Relaxed structures: K2Te5

In K2Te5, every Te atom was replaced by S or Se. Each began in the structure of K2Te5, and the atoms and the lattice relaxed within its symmetry.

K2Te5 (C2/m), relaxed in r2SCAN (VASP):
{"group": "C2/m", "cell": {"a": 11.226, "b": 9.07, "c": 5.818, "beta": 116.2}, "sites": [["K", "4i", 0.1846, 0.5, 0.3554], ["Te", "2a", 0, 0, 0], ["Te", "8j", 0.0939, 0.244, 0.7582]]}

K2Te5 (C2/m), relaxed in r2SCANh (VASP):
{"group": "C2/m", "cell": {"a": 11.273, "b": 9.051, "c": 5.763, "beta": 115.62}, "sites": [["K", "4i", 0.1826, 0.5, 0.3521], ["Te", "2a", 0, 0, 0], ["Te", "8j", 0.0931, 0.2425, 0.7549]]}

K2Te5 (C2/m), relaxed in LDA (SIESTA):
{"group": "C2/m", "cell": {"a": 10.771, "b": 8.683, "c": 5.821, "beta": 117.34}, "sites": [["K", "4i", 0.1916, 0.5, 0.3594], ["Te", "2a", 0, 0, 0], ["Te", "8j", 0.0998, 0.2561, 0.7736]]}

K2S5 (C2/m), unstable to distortion according to a learned potential, relaxed in PBEsol (VASP):
{"group": "C2/m", "cell": {"a": 10.183, "b": 7.766, "c": 4.686, "beta": 114.52}, "sites": [["K", "4i", 0.1833, 0.5, 0.3528], ["S", "2a", 0, 0, 0], ["S", "8j", 0.0733, 0.2235, 0.7306]]}

K2S5 (C2/m), unstable to distortion according to a learned potential, relaxed in r2SCANh (VASP):
{"group": "C2/m", "cell": {"a": 10.36, "b": 7.796, "c": 4.683, "beta": 113.42}, "sites": [["K", "4i", 0.1824, 0.5, 0.3456], ["S", "2a", 0, 0, 0], ["S", "8j", 0.0715, 0.2234, 0.725]]}

K2S5 (C2/m), unstable to distortion according to a learned potential, relaxed in LDA (SIESTA):
{"group": "C2/m", "cell": {"a": 9.906, "b": 7.623, "c": 4.649, "beta": 116.2}, "sites": [["K", "4i", 0.1829, 0.5, 0.3546], ["S", "2a", 0, 0, 0], ["S", "8j", 0.0798, 0.2282, 0.7393]]}

K2Se5 (C2/m), relaxed in r2SCAN (VASP):
{"group": "C2/m", "cell": {"a": 10.53, "b": 8.328, "c": 5.166, "beta": 115.57}, "sites": [["K", "4i", 0.1841, 0.5, 0.3585], ["Se", "2a", 0, 0, 0], ["Se", "8j", 0.0831, 0.2323, 0.7435]]}

K2Se5 (C2/m), relaxed in PBEsol (VASP):
{"group": "C2/m", "cell": {"a": 10.29, "b": 8.266, "c": 5.138, "beta": 117.43}, "sites": [["K", "4i", 0.1831, 0.5, 0.361], ["Se", "2a", 0, 0, 0], ["Se", "8j", 0.0881, 0.232, 0.7552]]}

K2Se5 (C2/m), relaxed in LDA (SIESTA):
{"group": "C2/m", "cell": {"a": 10.131, "b": 8.068, "c": 5.153, "beta": 117.84}, "sites": [["K", "4i", 0.1859, 0.5, 0.3579], ["Se", "2a", 0, 0, 0], ["Se", "8j", 0.0924, 0.242, 0.7621]]}
